Relaxed structures: I4/mmm In(110) on I4/m Ti5Se4(110)

4 cells of In(110) on 2 of Ti5Se4(110), with [1-11] along [001]; the film is strained by +5.0% and +2.7% in the plane and −5.9% along its normal. The learned potential PET-MAD placed the film on the substrate, for up to three pairs of terminations. DFT then relaxed up to 6 Å on each side of the interface, with the rest of the substrate held and the rest of the film rigid, and the same atoms of each slab alone.

The interface (In20Se16Ti20), relaxed in r2SCAN+rVV10:
56
Lattice="3.4847 0 0 0 13.6585 0 0 0 35.84" pbc="T T F"
Se 3.484 1.457 6.664
Se 1.741 8.286 6.664
Ti 3.483 6.422 6.968
Ti 1.74 13.251 6.968
Se 1.742 4.587 7.411
Se 3.484 11.417 7.411
Ti 1.742 2.245 8.436
Ti 0 9.075 8.436
Ti 0.001 0.012 8.941
Ti 1.743 6.841 8.941
Ti 3.484 4.64 9.345
Ti 1.742 11.469 9.345
Se 3.483 2.273 10.366
Se 1.741 9.102 10.366
Ti 1.742 0.447 11.1
Ti 0 7.276 11.1
Se 1.742 5.36 11.154
Se 0 12.189 11.154
Se 1.734 1.481 13.46
Ti 1.748 6.404 13.514
Se 0.006 8.311 13.461
Ti 3.478 13.233 13.514
Se 0.004 4.597 14.234
Se 1.737 11.426 14.235
Ti 3.471 2.213 15.264
Ti 1.754 9.042 15.264
Ti 1.732 0.021 15.721
Ti 0.009 6.851 15.721
Ti 1.748 4.643 16.14
Ti 3.477 11.473 16.142
Se 1.722 2.265 17.154
Se 0.018 9.095 17.155
Se 0.019 5.366 17.913
Se 1.721 12.197 17.915
Ti 3.45 0.539 18.048
Ti 1.774 7.367 18.048
In 3.322 2.883 20.112
In 1.9 9.706 20.119
In 1.651 0.198 20.533
In 0.085 7.019 20.531
In 1.846 4.953 22.058
In 3.364 11.791 22.065
In 0.888 1.874 22.854
In 0.797 8.709 22.853
In 2.587 0.137 24.779
In 2.587 3.551 24.779
In 2.587 6.966 24.779
In 2.587 10.381 24.779
In 0.846 1.839 26.976
In 0.846 5.253 26.976
In 0.846 8.668 26.976
In 0.846 12.082 26.976
In 2.588 0.135 29.174
In 2.588 3.55 29.174
In 2.588 6.965 29.174
In 2.588 10.379 29.174

The strained slab of I4/mmm In(110) alone (In20), relaxed in r2SCAN+rVV10:
20
Lattice="3.4847 0 0 0 13.6585 0 0 0 22.4" pbc="T T F"
In 2.561 0.405 6.814
In 2.544 3.791 6.795
In 2.54 7.193 6.806
In 2.556 10.61 6.817
In 0.826 2.088 9.025
In 0.814 5.482 9.014
In 0.817 8.895 9.021
In 0.832 12.325 9.009
In 2.583 0.342 11.21
In 2.583 3.757 11.21
In 2.583 7.171 11.21
In 2.583 10.586 11.21
In 0.841 2.044 13.407
In 0.841 5.459 13.407
In 0.841 8.873 13.407
In 0.841 12.288 13.407
In 2.584 0.341 15.605
In 2.584 3.755 15.605
In 2.584 7.17 15.605
In 2.584 10.585 15.605
